Relaxed point defects in Ca2PCl (Fd-3m)

Each is one defect in a periodic cell, named by the atoms that it adds and removes. Nearby atoms may have rearranged, and its site needn't be the most stable one. Unless it was free, the lattice is the bulk crystal's, which may come from another functional.

One interstitial H atom (Ca32Cl16HP16, charge +1), loosely relaxed in r2SCAN+rVV10:
65
Lattice="0 11.7118 0 -11.7118 0 0 0 0 11.7118" pbc="T T T"
Cl -5.785 5.772 0.001
Ca -5.799 2.731 0.147
Ca -8.883 5.967 0.121
Ca -11.551 8.63 0.114
Ca -3.095 11.706 0.087
H -2.165 2.054 0.83
Ca -5.725 0.088 2.797
Ca -11.554 5.969 2.789
Ca -8.905 8.624 2.789
P -2.913 0.01 2.876
Ca -3.102 2.8 2.892
P -5.853 2.89 2.916
Cl -0.014 2.916 2.886
P -8.766 5.826 2.915
Cl -2.907 5.802 2.901
Cl -5.824 8.75 2.907
P -11.705 8.763 2.904
Cl -8.775 11.684 2.91
Ca -0.111 11.556 3.039
Ca -8.656 3.033 3.056
Ca -5.979 5.696 3.058
Ca -2.781 8.899 3.055
Ca -5.984 3.023 5.723
Ca -8.632 5.696 5.715
Ca -0.112 8.89 5.703
Ca -2.78 11.539 5.695
P -8.764 2.895 5.841
Cl -2.912 2.896 5.839
Cl -11.702 5.826 5.847
Cl -8.77 8.752 5.846
P -2.914 8.75 5.844
P -11.705 11.689 5.833
Cl -5.827 11.679 5.84
P -5.831 5.813 5.852
Ca -8.903 0.095 5.97
Ca -11.546 2.768 5.954
Ca -3.043 5.962 5.989
Ca -5.714 8.611 5.982
Ca -11.556 0.098 8.622
Ca -8.881 2.76 8.625
Ca -5.712 5.947 8.648
Ca -3.042 8.602 8.635
P -11.68 2.903 8.757
Cl -5.79 2.88 8.819
Ca -2.727 2.998 8.792
Cl -8.76 5.814 8.78
P -2.914 5.777 8.811
P -5.832 8.741 8.782
Cl -0.002 8.76 8.78
P -8.768 11.679 8.772
Cl -2.908 11.689 8.792
Ca -0.103 5.706 8.89
Ca -8.632 8.881 8.899
Ca -5.981 11.533 8.9
Ca -0.01 3.065 11.517
Ca -2.73 5.798 11.593
Ca -5.987 8.87 11.573
Ca -8.651 11.536 11.564
Cl -0.016 0.029 11.7
Cl -8.761 2.903 11.693
P -2.913 2.932 11.662
P -11.682 5.829 11.696
P -8.768 8.753 11.7
Cl -2.904 8.76 11.695
P -5.849 11.675 11.707
